Relaxed structures: P63mc ZnS(10-10) [4H polytype] on Pnma SrV2O6(100)

1 cell of ZnS(10-10) on 1 of SrV2O6(100), with [1-210] along [010]; the film is strained by +0.9% and −4.0% in the plane and +1.5% along its normal. The learned potential PET-MAD placed the film on the substrate, for up to three pairs of terminations. DFT then relaxed up to 6 Å on each side of the interface, with the rest of the substrate held and the rest of the film rigid, and the same atoms of each slab alone.

The strained slab of P63mc ZnS(10-10) [4H polytype] alone (24 S and 24 Zn atoms), relaxed in r2SCAN+rVV10:
48
Lattice="3.6458 0 0 0 12.5364 0 0 0 33.6" pbc="T T F"
S 2.762 12.185 7.092
Zn 2.763 1.664 7.845
Zn 0.939 11.343 8.224
S 0.939 9.073 8.307
S 0.94 2.884 8.452
Zn 0.939 5.046 9.028
Zn 2.762 8.66 9.535
S 2.762 6.136 9.659
S 0.942 12.271 10.546
Zn 0.942 2.002 10.725
S 2.765 2.94 11.791
Zn 2.765 5.269 11.842
S 2.766 9.213 11.803
Zn 2.765 11.534 11.768
Zn 0.943 8.412 12.942
S 0.942 6.085 12.959
Zn 2.767 2.145 13.982
S 2.767 12.354 13.965
S 0.944 2.955 15.141
Zn 0.942 5.279 15.134
S 0.944 9.222 15.121
Zn 0.944 11.547 15.126
S 2.765 6.085 16.296
Zn 2.766 8.412 16.279
Zn 0.944 2.145 17.32
S 0.945 12.354 17.303
S 2.767 2.955 18.478
Zn 2.765 5.279 18.472
S 2.767 9.222 18.459
Zn 2.767 11.547 18.464
S 0.942 6.085 19.634
Zn 0.943 8.412 19.616
S 2.767 12.354 20.64
Zn 2.767 2.145 20.657
Zn 0.944 11.523 21.743
S 0.944 2.946 21.799
Zn 0.942 5.273 21.82
S 0.944 9.201 21.814
Zn 2.766 8.274 22.886
S 2.765 5.997 23.05
S 0.943 12.405 23.927
Zn 0.944 2.394 24.059
Zn 2.764 11.317 24.553
S 2.765 9.16 25.152
S 2.766 2.809 25.28
Zn 2.766 5.079 25.358
Zn 0.942 7.936 25.757
S 0.943 5.919 26.49
